Relaxed structures: Os3Ti on amorphous ZrO2

The learned potential PET-MAD made the oxide and the electrode by melting and quenching. DFT then relaxed the atoms toward forces of 0.1 eV/Å.

A periodic stack of oxide and electrode (O84Os61Ti20Zr42), relaxed in r2SCAN:
207
Lattice="10.5 0 0 0 10.5 0 0 0 26.345" pbc="T T T"
O 9.009 0.567 0.098
Zr 3.775 2.22 0.148
Zr 5.034 5.934 0.121
O 6.934 5.109 0.283
Zr 1.475 5.815 0.32
Zr 9.638 9.077 0.768
Zr 10.407 2.123 0.957
O 8.318 7.395 0.982
O 3.666 0.211 1.146
Zr 7.104 0.908 1.076
O 0.829 4.052 1.189
O 0.591 7.575 1.25
O 0.605 0.152 1.379
O 5.556 2.494 1.378
O 5.287 7.819 1.472
O 8.321 2.625 1.613
O 7.956 9.683 1.944
Zr 7.047 4.204 2.071
O 5.087 5.33 2.095
O 2.936 2.483 2.161
O 2.389 5.871 2.276
O 2.881 8.528 2.473
Zr 7.283 7.853 2.598
Zr 2.229 10.445 2.597
O 0.261 2.348 3.043
O 6.161 0.7 3.116
Zr 1.678 3.964 3.139
O 7.818 5.815 3.064
Zr 4.147 6.932 3.063
Zr 1.066 7.405 3.26
Zr 4.653 2.264 3.39
O 9.267 7.861 3.586
O 0.285 5.514 3.703
O 6.234 3.548 3.841
O 0.818 9.434 3.8
O 5.77 7.528 4.14
O 8.879 0.563 4.231
O 3.263 0.756 4.182
O 3.497 3.897 4.272
O 2.686 6.989 4.61
Zr 9.105 6.027 4.699
Zr 9.873 2.299 4.881
O 8.777 4.001 4.873
Zr 6.876 0.434 4.964
O 1.139 3.382 5.189
Zr 9.799 9.425 5.153
O 5.253 1.798 5.429
O 7.774 9.029 5.365
O 0.141 7.467 5.677
Zr 6.777 3.891 5.822
O 7.311 5.965 5.87
O 5.457 9.751 6.032
Zr 3.742 0.315 6.135
O 0.099 0.747 6.114
O 7.825 1.965 6.091
Zr 2.891 3.737 6.196
O 2.401 9.399 6.205
Zr 6.213 7.793 6.282
Zr 2.102 7.492 6.522
O 4.897 4.398 6.774
O 4.368 7.2 6.826
O 2.808 1.908 7.057
O 2.3 5.429 7.071
Os 10.29 0.965 7.991
Ti 7.873 1.99 8.013
Ti 4.167 5.827 8.203
Os 8.185 4.844 8.413
Os 5.914 3.613 8.478
Os 7.805 7.287 8.713
Ti 2.209 1.854 8.898
Os 9.052 9.509 9.002
Os 1.762 5.265 9.156
Os 10.087 3.066 9.414
Os 10.458 7.469 9.378
Os 1.098 9.864 9.382
Os 2.613 7.842 9.497
Os 6.603 9.755 9.81
Os 3.818 10.186 9.77
Os 6.167 5.785 9.933
Os 3.795 3.585 10.012
Ti 5.867 1.679 10.25
Os 8.568 1.074 10.42
Os 7.655 3.563 10.454
Os 9.742 5.349 10.564
Os 4.864 7.978 10.704
Os 3.486 5.809 11.065
Ti 7.813 7.838 11.077
Os 1.341 3.779 11.164
Os 0.805 1.191 11.278
Os 3.34 1.656 11.468
Ti 1.198 6.761 11.5
Os 10.118 9.259 11.503
Ti 2.364 9.526 11.685
Os 5.37 3.985 12.002
Os 5.204 10.197 12.025
Ti 9.495 2.561 12.421
Os 7.884 4.978 12.466
Os 7.895 10.42 12.492
Ti 5.712 6.295 12.71
Os 9.361 7.024 12.937
Os 6.957 2.243 12.955
Os 0.059 4.706 13.149
Os 3.952 8.012 13.287
Os 1.84 2.57 13.461
Ti 2.814 5.197 13.469
Os 6.731 8.464 13.478
Os 1.28 8.153 13.65
Os 0.49 0.372 13.703
Os 4.365 2.327 13.744
Ti 3.098 10.465 14.226
Os 9.343 9.085 14.347
Os 5.735 0.203 14.486
Os 8.33 4.021 14.749
Os 5.091 4.647 14.819
Ti 8.428 1.126 14.86
Ti 7.986 6.506 15.088
Ti 0.353 6.185 15.236
Os 5.522 7.082 15.315
Os 6.358 2.516 15.467
Ti 0.085 3.239 15.465
Os 2.84 6.813 15.584
Os 3.094 3.514 15.765
Os 1.655 1.287 16.025
Os 1.335 9.087 16.044
Os 4.264 9.117 16.047
Os 7.317 9.058 15.958
Os 4.297 1.233 16.478
Os 9.533 7.896 16.707
Os 9.826 0.173 16.764
Os 6.703 5.028 16.848
Os 8.382 2.725 17.093
Os 6.846 0.501 17.27
Os 1.321 4.667 17.302
Ti 9.146 5.009 17.683
Ti 4.148 5.529 17.713
Ti 6.369 7.653 17.827
Ti 5.62 3.051 17.901
Os 1.08 6.969 17.887
Os 0.205 2.321 17.982
Ti 2.228 10.358 18.003
Os 2.651 2.593 18.124
Os 3.416 7.802 18.12
Os 4.676 9.956 18.496
Os 8.545 0.927 18.945
Zr 10.036 9.155 19.38
O 4.57 5.024 19.532
O 7.122 7.571 19.54
O 6.446 3.154 19.616
O 8.696 4.91 19.747
O 0.325 7.253 19.781
O 1.345 10.048 19.762
O 3.392 2.28 20.021
Zr 6.618 5.429 19.982
O 5.073 0.285 20.469
Zr 6.89 9.553 20.507
Zr 0.104 5.434 20.627
O 7.756 1.024 20.809
Zr 3.611 6.46 20.77
Zr 3.097 10.047 20.842
Zr 8.509 2.942 20.931
O 0.082 3.255 20.861
O 2.076 5.076 21.011
Zr 5.223 2.408 21.096
O 8.925 9.027 21.137
Zr 2.033 2.942 21.447
O 5.585 6.532 21.371
O 3.025 8.321 21.724
O 6.773 3.966 21.804
O 3.948 3.589 22.189
O 2.497 0.952 22.259
O 6.119 9.17 22.332
O 9.935 5.474 22.407
O 5.858 1.67 22.834
O 8.843 2.698 22.956
O 3.659 6.351 23.008
O 0.646 8.038 22.995
Zr 9.312 8.772 23.199
O 1.591 3.301 23.448
Zr 5.755 7.31 23.352
O 7.858 7.304 23.447
O 0.023 0.183 23.785
O 7.887 10.196 23.835
Zr 6.551 3.537 23.933
Zr 2.355 7.718 23.865
Zr 3.365 4.507 24.007
Zr 5.87 0.064 24.056
Zr 10.221 4.433 24.121
O 4.511 8.808 24.173
Zr 1.94 0.71 24.315
O 5.425 5.278 24.257
Zr 8.942 1.32 24.434
O 8.137 4.74 24.367
O 1.647 5.746 24.497
O 4.634 3.068 24.824
O 3.977 0.666 24.977
O 2.146 9.367 25.114
O 7.043 1.892 25.167
O 9.418 8.383 25.282
O 9.974 2.818 25.41
O 6.176 7.336 25.412
Zr 8.16 6.547 25.452
O 10.056 5.671 25.749
O 1.822 1.861 25.962
O 3.302 7.185 25.999
O 3.309 4.585 26.204
O 6.034 10.148 26.168
Zr 4.16 9.143 26.283

A periodic stack of oxide and electrode (O84Os61Ti20Zr42), relaxed in r2SCAN:
207
Lattice="10.5 0 0 0 10.5 0 0 0 26.2366" pbc="T T T"
Zr 7.115 0.641 0.076
Zr 1.91 3.329 0.215
Zr 6.816 5.519 0.238
O 2.69 1.407 0.562
Zr 9.245 3.154 0.958
O 0.427 4.552 1.127
O 2.933 6.601 1.14
Zr 1.785 8.55 1.28
Zr 9.049 8.659 1.308
O 5.453 1.135 1.519
O 0.081 7.081 1.579
O 8.381 5.013 1.728
O 0.151 2.054 1.815
O 0.198 9.745 1.841
O 3.53 9.833 1.786
O 7.672 2.523 2
O 5.607 5.103 1.959
O 7.95 10.345 1.959
O 2.905 3.506 2.252
Zr 3.553 1.57 2.416
Zr 3.644 5.437 2.668
O 8.411 7.521 2.986
Zr 10.002 5.984 3.248
O 2.17 8.261 3.207
Zr 6.806 0.885 3.328
Zr 7.167 4.365 3.293
Zr 10.466 0.765 3.38
O 2.211 0.653 3.636
Zr 4.051 9.231 3.66
O 6.087 9.226 3.659
O 1.536 5.54 3.874
O 4.155 6.966 3.935
O 4.681 0.82 4.043
O 6.184 2.813 3.983
O 8.642 1.172 4.3
O 8.933 4.662 4.347
O 6.577 5.922 4.479
O 3.865 4.298 4.649
Zr 7.248 7.912 4.647
O 0.655 2.178 4.838
O 0.476 9.654 4.763
O 10.236 7.141 4.921
Zr 1.75 7.509 5.012
Zr 1.731 3.783 5.223
O 3.22 9.232 5.53
O 8.265 9.437 5.461
Zr 4.973 2.461 5.613
Zr 4.896 5.817 5.724
Zr 1.812 0.314 5.819
O 6.401 1.109 6.029
O 2.933 2.171 6.01
O 3.086 6.635 6.318
O 5.649 7.77 6.335
O 6.06 4.136 6.45
O 0.414 4.796 6.409
O 8.152 7.042 6.511
Zr 8.378 1.035 6.557
Zr 9.715 8.578 6.574
O 10.412 0.31 6.815
Zr 8.862 4.969 6.785
O 1.217 8.289 6.866
O 8.806 2.946 6.97
Ti 3.9 8.355 7.38
Os 5.71 0.927 8.036
Ti 2.948 2.62 7.974
Ti 6.902 7.685 7.975
Os 3.479 5.715 8.14
Ti 1.012 4.768 8.233
Ti 5.605 4.084 8.304
Ti 0.393 0.31 8.641
Os 1.504 7.828 8.912
Os 7.933 9.919 8.905
Os 3.014 10.406 8.868
Os 9.242 3.447 9.099
Os 9.766 6.274 9.391
Os 5.407 9.403 9.555
Os 5.15 6.675 9.689
Os 7.109 1.97 9.812
Os 7.394 5.152 9.78
Os 9.885 8.803 9.822
Os 1.391 2.236 9.876
Ti 4.384 1.717 10.014
Os 3.131 4.263 10.058
Os 3.251 8.302 10.471
Os 7.506 7.658 10.573
Os 9.361 1.131 10.664
Os 0.344 4.443 10.838
Os 5.44 4.054 11.064
Ti 1.657 0.002 11.266
Os 1.229 6.736 11.269
Os 7.04 10.326 11.348
Os 8.398 3.546 11.641
Os 4.298 10.389 11.846
Os 9.226 6.28 12.008
Ti 3.937 6.172 12.06
Os 9.467 9.324 12.122
Os 3.238 2.299 12.169
Os 6.018 1.95 12.272
Os 5.425 8.182 12.273
Os 0.588 2.233 12.455
Os 6.701 5.749 12.495
Os 2.079 4.511 12.66
Os 2.707 8.462 13.034
Ti 8.525 1.195 13.143
Os 7.688 8.14 13.292
Os 4.612 4.166 13.547
Os 0.361 7.392 13.607
Os 0.699 10.173 13.645
Ti 10.409 4.44 13.8
Os 6.109 10.261 13.982
Ti 7.479 3.904 14.109
Ti 3.355 0.202 14.376
Os 2.651 6.213 14.484
Os 2.405 2.681 14.573
Os 8.504 6.266 14.71
Ti 5.269 2.093 14.851
Os 10.119 2.053 14.88
Ti 5.568 6.216 14.993
Os 4.42 8.469 15.008
Ti 9.248 9.72 15.215
Os 1.642 8.583 15.616
Os 7.092 8.415 15.727
Os 7.679 1.559 15.772
Os 0.394 5.989 15.936
Os 1.422 0.761 16.063
Os 9.116 3.923 16.225
Os 3.796 4.192 16.152
Os 6.36 3.75 16.627
Os 5.399 10.425 16.559
Os 3.592 1.693 16.874
Os 9.256 7.58 16.904
Ti 1.202 3.855 17.037
Os 7.148 6.083 17.022
Os 3.186 6.533 16.975
Os 9.777 1.715 17.535
Os 5.289 7.643 17.46
Os 7.944 10.276 17.547
Os 10.485 9.792 17.563
Ti 3.077 9.45 17.691
Os 1.086 7.503 17.978
Ti 4.873 4.882 18.327
Os 1.609 1.204 18.54
Ti 7.403 2.434 18.498
O 1.169 4.169 18.899
O 7.332 9.198 19.152
Zr 8.975 8.167 19.566
O 3.333 9.337 19.559
O 3.807 4.239 19.809
Zr 2.216 5.69 19.815
O 6.034 2.576 19.949
Zr 5.42 9.556 19.933
O 1.134 7.537 20.038
O 8.62 3.088 20.071
Zr 0.168 3.037 20.299
Zr 1.408 9.576 20.287
O 2.043 1.724 20.669
O 5.448 7.795 20.736
O 8.738 6.616 20.761
Zr 4.046 2.511 20.924
O 9.772 9.595 20.89
O 4.419 0.479 21.218
O 1.008 4.787 21.338
O 6.807 10.159 21.526
Zr 7.192 3.282 21.564
O 3.233 6.176 21.562
O 6.158 4.993 21.695
O 0.129 2.363 22.249
Zr 5.178 6.659 22.293
O 1.727 9.745 22.289
O 5.503 2.39 22.542
Zr 8.609 10.313 22.485
O 8.693 4.281 22.733
Zr 8.723 6.292 22.652
O 8.148 1.808 22.764
O 3.046 3.239 22.766
Zr 1.664 1.223 23.029
Zr 2.074 5.324 23.012
Zr 5.357 0.163 23.053
O 9.04 8.391 23.301
O 6.971 6.734 23.504
O 5.164 8.609 23.518
O 0.052 6.34 23.644
O 10.448 0.149 23.733
O 2.34 7.346 23.71
Zr 0.61 8.557 23.761
O 4.169 5.476 23.874
O 3.374 0.566 24.028
Zr 9.473 2.806 23.966
O 7.162 10.278 24.025
Zr 4.829 3.4 24.309
O 0.949 2.57 24.763
Zr 6.934 8.345 24.825
O 5.479 1.42 25.05
O 6.471 4.163 25.131
O 1.801 5.301 25.252
O 9.279 4.406 25.387
Zr 3.496 6.828 25.355
O 8.627 1.901 25.668
O 0.445 8.161 25.727
O 2.984 8.8 25.796
O 3.748 3.703 25.897
Zr 10.434 6.012 25.917
O 5.521 6.903 25.861
O 8.355 9.502 25.909
Zr 4.041 0.067 25.986
O 8.275 6.976 26.101
O 5.788 9.527 26.134

A periodic stack of oxide and electrode (O84Os61Ti20Zr42), relaxed in r2SCAN:
207
Lattice="10.5 0 0 0 10.5 0 0 0 26.2816" pbc="T T T"
O 2.403 2.404 0.03
Zr 3.482 4.307 0.164
O 5.198 5.549 0.208
Zr 7.16 9.752 0.175
O 8.822 3.562 0.264
Zr 7.028 2.396 0.391
O 1.18 8.347 0.492
O 4.939 2.682 0.608
O 0.297 1.051 0.899
O 2.335 5.83 0.906
O 9.251 9.218 0.902
O 2.778 0.054 1.164
O 5.631 0.395 1.28
O 8.08 0.874 1.287
O 7.6 5.932 1.251
O 10.233 6.068 1.534
Zr 5.63 7.027 1.531
O 0.623 3.591 1.658
O 4.16 8.412 1.81
Zr 1.934 1.859 2.098
Zr 8.871 7.514 2.103
O 6.915 8.609 2.099
Zr 2.148 8.816 2.189
O 7.028 3.381 2.275
O 3.254 3.781 2.272
Zr 8.993 4.316 2.292
Zr 9.481 0.276 2.598
Zr 1.683 5.155 2.838
Zr 5.162 2.773 3.038
O 1.158 0.091 3.078
Zr 5.022 9.996 3.076
O 3.705 1.21 3.183
O 9.463 2.306 3.227
O 5.479 6.404 3.351
O 1.891 7.163 3.356
O 9.963 8.692 3.356
O 8.359 6.059 3.556
O 6.048 1.13 3.997
O 10.422 4.697 3.961
O 1.766 2.533 4.146
O 3.261 9.277 4.119
O 8.505 10.465 4.395
O 4.82 3.709 4.633
O 5.882 9.147 4.718
O 2.533 5.291 4.83
Zr 2.249 0.458 4.921
Zr 10.372 2.736 5.03
Zr 6.268 7.144 5.006
Zr 9.194 5.868 5.405
Zr 2.518 7.334 5.399
O 8.255 7.848 5.437
O 0.25 0.792 5.515
Zr 9.868 9.172 5.508
Zr 6.917 0.219 5.619
O 0.341 7.117 5.668
Zr 3.252 3.697 5.899
O 3.563 1.558 6.035
O 8.99 3.911 6.027
O 7.107 5.628 6.019
O 1.607 9.269 6.048
O 4.49 6.953 6.07
O 1.237 3.442 6.496
O 7.208 1.977 6.651
O 8.595 10.184 6.981
Zr 7.103 3.974 7.145
O 4.856 4.125 7.225
Os 0.016 7.253 7.742
Os 3.823 0.644 7.775
Ti 4.63 6.158 7.921
Ti 1.597 9.608 8.075
Ti 8.325 1.363 8.194
Ti 0.785 3.293 8.297
Os 5.902 9.87 8.463
Ti 8.799 9.128 8.592
Os 2.343 6.813 8.679
Ti 4.633 3.023 8.871
Os 3.708 8.915 9.213
Os 8.725 6.518 9.29
Os 9.007 3.711 9.376
Os 6.453 7.707 9.428
Os 2.35 1.813 9.463
Os 6.619 5.078 9.623
Os 10.29 1.129 9.673
Os 2.776 4.449 9.834
Os 0.465 5.448 10.059
Os 0.36 8.194 10.113
Os 7.45 0.116 10.309
Os 6.822 2.614 10.346
Os 4.653 0.693 10.37
Os 4.317 6.397 10.575
Os 1.884 10.303 10.84
Os 4.938 3.979 11.312
Ti 0.695 3.208 11.386
Ti 8.566 4.861 11.498
Os 8.392 7.809 11.547
Os 2.52 7.884 11.475
Ti 5.549 8.932 11.538
Os 9.873 9.968 11.646
Os 8.925 1.936 11.784
Os 3.041 2.195 12.067
Os 6.294 6.001 12.228
Ti 0.152 6.723 12.218
Ti 2.544 5.215 12.444
Ti 5.788 1.425 12.549
Os 3.434 10.032 12.809
Os 7.631 10.098 12.877
Os 7.047 3.637 13.214
Ti 0.793 0.977 13.34
Os 9.777 3.591 13.6
Ti 4.408 7.349 13.556
Os 8.558 6.013 13.734
Os 4.438 3.885 13.803
Os 1.94 7.882 13.934
Os 6.913 7.962 13.854
Os 1.855 3.506 14.196
Ti 9.746 8.745 14.193
Ti 8.389 1.443 14.503
Os 3.714 1.49 14.543
Os 0.654 5.756 14.631
Ti 5.54 10.061 14.553
Ti 6.032 5.486 14.979
Os 2.111 10.027 15.158
Os 3.173 5.871 15.282
Os 6.04 2.313 15.394
Os 8.117 4.201 15.707
Os 0.042 0.73 16.005
Os 0.042 3.397 16.103
Os 5.264 7.85 16.075
Os 7.902 8.454 16.124
Os 9.394 6.351 16.259
Os 3.99 3.628 16.375
Os 0.261 8.506 16.558
Os 2.249 1.946 16.684
Os 6.678 0.054 16.85
Os 4.191 10.36 16.804
Os 2.876 7.982 16.973
Os 8.298 1.968 17.097
Os 7.042 6.07 17.391
Os 6.252 3.69 17.507
Ti 1.085 5.689 17.479
Os 4.475 5.867 17.526
Os 1.692 10.224 17.831
Os 9.203 10.19 17.851
Os 9.258 4.496 18.079
Os 0.058 1.999 18.263
Ti 6.443 8.513 18.387
Os 8.882 7.623 18.474
O 1.316 5.889 19.399
O 6.179 3.572 19.489
O 4.025 5.515 19.452
Zr 2.853 7.27 19.712
O 4.116 1.773 19.832
O 2.223 9.695 19.754
Zr 4.243 10.333 19.925
Zr 7.163 5.315 20.024
O 6.25 9.626 19.99
O 9.907 8.393 20.109
O 0.34 1.899 20.327
Zr 4.322 3.67 20.357
O 9.072 4.593 20.373
Zr 0.282 10.276 20.354
Zr 10.328 6.45 20.719
O 4.291 8.128 20.74
Zr 7.91 8.759 20.949
O 6.587 6.979 20.982
O 1.494 7.617 21.463
Zr 10.151 3.273 21.637
O 8.972 10.414 21.707
O 5.793 4.389 21.813
O 3.846 0.092 21.982
O 3.476 5.686 21.977
O 0.556 5.042 22.085
O 3.529 2.994 22.183
O 8.97 7.302 22.169
Zr 5.095 6.813 22.325
O 1.195 10.272 22.257
O 6.349 1.341 22.72
O 8.735 2.721 22.803
O 6.915 9.06 22.899
Zr 2.403 1.182 23.038
O 1.149 2.778 23.092
Zr 1.985 8.419 23.219
Zr 2.26 4.669 23.252
Zr 8.274 0.877 23.395
Zr 5.399 3.085 23.352
O 4.081 8.274 23.359
Zr 5.233 10.087 23.427
O 6.683 6.379 23.767
Zr 8.422 7.774 24.018
O 4.199 1.412 24.199
O 2.079 6.572 24.219
O 0.179 8.228 24.392
O 3.91 4.186 24.455
O 2.09 10.275 24.635
O 10.042 1.292 24.736
O 8.679 9.693 24.761
O 6.645 3.652 24.913
O 9.182 6.182 25.126
O 6.993 0.988 25.188
O 1.151 4.483 25.217
O 5.139 9.704 25.398
Zr 7.193 5.519 25.538
Zr 0.121 9.97 25.633
Zr 0.723 6.513 25.792
Zr 0.215 2.817 25.946
O 7.084 7.79 25.851
Zr 4.077 0.787 26.183

A periodic stack of oxide and electrode (O84Os61Ti20Zr42), relaxed in r2SCAN:
207
Lattice="10.5 0 0 0 10.5 0 0 0 25.916" pbc="T T T"
O 8.111 3.22 0.145
Zr 10.325 7.538 0.116
Zr 6.943 8.861 0.122
Zr 6.344 2.011 0.337
O 7.65 0.291 0.373
Zr 3.706 6.869 0.479
Zr 3.566 10.259 0.463
O 1.947 6.127 0.798
O 9.959 1.648 1.09
O 8.004 7.433 1.137
O 10.222 4.24 1.25
O 9.948 9.326 1.45
O 5.437 9.363 1.404
O 4.604 1.332 1.542
O 2.115 0.679 1.565
O 3.01 8.522 1.707
O 2.367 3.645 1.799
O 7.483 4.923 1.912
O 10.395 6.836 2.114
O 4.837 6.595 2.157
O 6.929 2.067 2.376
Zr 8.761 3.185 2.361
Zr 1.235 5.128 2.464
Zr 0.291 0.394 2.624
Zr 3.093 2.168 2.835
Zr 5.934 0.092 3.032
Zr 9.081 7.996 3.119
Zr 6.157 5.56 3.263
O 7.661 9.528 3.278
Zr 3.619 7.84 3.527
O 9.507 1.689 3.628
O 4.873 4.043 3.568
O 10.208 4.276 3.832
O 2.535 6.118 3.753
O 1.615 1.188 3.976
O 10.162 9.487 4.045
O 4.564 1.401 4.101
O 7.628 6.716 4.24
O 4.808 9.337 4.171
O 7.564 4.025 4.323
O 2.363 3.515 4.504
Zr 6.013 2.714 4.737
O 6.894 0.93 4.947
O 4.993 6.522 4.875
O 10.154 6.987 5.094
O 2.493 8.575 5.124
Zr 8.594 10.438 5.126
Zr 0.616 2.603 5.173
Zr 9.024 5.348 5.221
Zr 3.572 4.936 5.311
O 10.054 1.047 5.939
O 7.917 8.74 6.015
O 5.204 3.808 6.145
Zr 3.762 10.052 6.088
Zr 6.471 7.324 6.245
O 2.034 5.825 6.431
O 9.895 4.02 6.481
Zr 1.165 7.734 6.457
O 5.298 8.865 6.738
O 4.058 1.517 6.791
O 7.883 5.821 7.072
Ti 0.284 0.455 7.529
Os 2.155 1.977 7.646
Ti 0.891 4.576 7.702
Ti 4.609 3.365 7.934
Os 8.389 9.362 7.91
Os 3.299 5.565 8.117
Ti 8.508 3.965 8.292
Os 2.481 9.307 8.462
Os 4.385 0.764 8.671
Ti 5.699 9.132 8.661
Os 6.048 5.841 8.845
Ti 8.436 6.922 8.831
Os 8.192 1.027 9.161
Os 10.445 2.391 9.154
Os 1.28 6.932 9.257
Os 10.41 9.02 9.256
Os 6.509 3.071 9.618
Os 3.919 7.44 9.638
Os 2.333 3.744 9.662
Ti 1.977 0.804 9.947
Os 10.206 4.864 9.931
Os 6.172 0.622 10.686
Os 4.158 2.293 10.672
Os 4.571 4.856 10.677
Os 8.054 9.285 10.68
Os 10.046 0.502 10.914
Ti 6.28 7.287 10.928
Os 7.772 5.215 11.024
Os 9.784 7.222 11.08
Os 4.017 9.782 11.052
Ti 8.641 2.83 11.312
Ti 1.943 5.674 11.379
Os 1.402 8.843 11.502
Os 0.794 3.019 11.611
Os 6.093 3.15 12.232
Os 3.725 7.412 12.173
Os 2.269 1.01 12.432
Os 7.888 0.686 12.67
Os 6.138 9.062 12.718
Os 3.405 3.426 12.773
Os 10.065 4.959 12.946
Os 9.577 9.162 12.91
Os 4.974 0.961 13.032
Os 5.554 5.724 13.032
Os 8.179 6.956 13.073
Os 10.287 1.303 13.413
Ti 0.867 7.23 13.566
Os 3.461 9.449 13.708
Ti 7.591 4.336 13.773
Os 2.792 5.589 13.893
Os 1.23 3.256 14.144
Os 1.122 9.868 14.374
Os 6.745 1.955 14.745
Os 4.334 7.392 14.75
Ti 3.231 1.464 14.902
Ti 4.805 3.841 14.86
Os 6.963 7.97 14.988
Os 8.784 0.115 15.156
Os 9.236 2.966 15.201
Os 5.523 10.123 15.207
Os 8.73 5.808 15.309
Os 0.728 5.343 15.52
Ti 9.64 8.137 15.634
Os 0.702 1.486 15.945
Os 6.02 5.897 16.041
Os 1.745 7.851 16.136
Os 3.236 5.76 16.448
Os 3.299 9.745 16.419
Os 2.522 3.345 16.463
Os 7.199 3.781 16.741
Os 5.108 2.009 16.846
Os 7.412 9.175 17.106
Ti 7.876 1.298 17.225
Ti 0.572 9.845 17.305
Ti 9.743 4.046 17.45
Ti 4.757 7.738 17.458
Os 2.594 1.174 17.713
Os 10.341 6.491 17.687
Ti 7.904 6.689 17.662
Os 4.622 4.234 17.824
Os 5.507 10.401 18.019
O 8.798 1.313 18.85
O 10.461 3.354 19.109
O 0.273 10.07 19.248
O 4.758 7.407 19.334
O 7.326 6.253 19.5
Zr 7.029 4.186 19.608
O 2.347 1.335 19.675
O 10.484 6.956 19.724
O 4.967 4.44 19.869
Zr 0.197 1.54 19.96
Zr 7.357 0.544 20.128
O 2.206 5.121 20.116
O 5.53 9.882 20.087
Zr 0.139 4.998 20.297
Zr 6.64 7.872 20.359
O 2.398 8.423 20.377
Zr 3.262 3.257 20.457
Zr 0.352 8.668 20.621
Zr 3.484 10.231 20.603
Zr 3.553 6.562 20.697
O 8.271 9.229 20.686
O 6.991 2.503 20.811
O 8.665 4.577 21.078
O 9.32 1.172 21.357
O 1.333 2.853 21.462
O 4.039 1.581 21.572
O 5.347 6.914 21.731
O 1.736 0.037 22
O 6.837 0.327 22.219
O 3.605 4.619 22.204
O 7.897 7.314 22.238
O 0.254 5.717 22.275
O 4.223 9.456 22.481
Zr 8.07 2.186 22.643
O 2.879 7.278 22.584
O 10.394 8.814 22.574
Zr 8.72 5.604 22.893
Zr 8.299 9.32 22.883
Zr 5.023 0.729 23.313
Zr 1.939 1.902 23.313
Zr 1.937 5.57 23.465
O 9.173 3.568 23.579
Zr 4.939 7.638 23.574
Zr 1.893 9.025 23.584
O 6.817 5.141 23.716
O 6.346 2.394 23.803
O 8.699 0.615 23.862
O 3.792 2.505 23.949
Zr 5.002 4.112 23.906
O 6.451 8.962 23.955
O 1.39 3.848 24.32
O 2.836 0.265 24.361
O 3.871 5.804 24.519
O 1.129 7.084 24.468
O 0.44 1.536 24.609
O 8.861 8.71 24.921
O 9.15 5.88 25.019
O 3.618 8.455 25.023
O 5.256 0.478 25.27
O 0.844 9.357 25.313
Zr 10.176 3.307 25.39
O 5.873 7.001 25.514
Zr 9.691 0.126 25.575
O 5.599 4.012 25.876
Zr 7.298 5.46 25.889
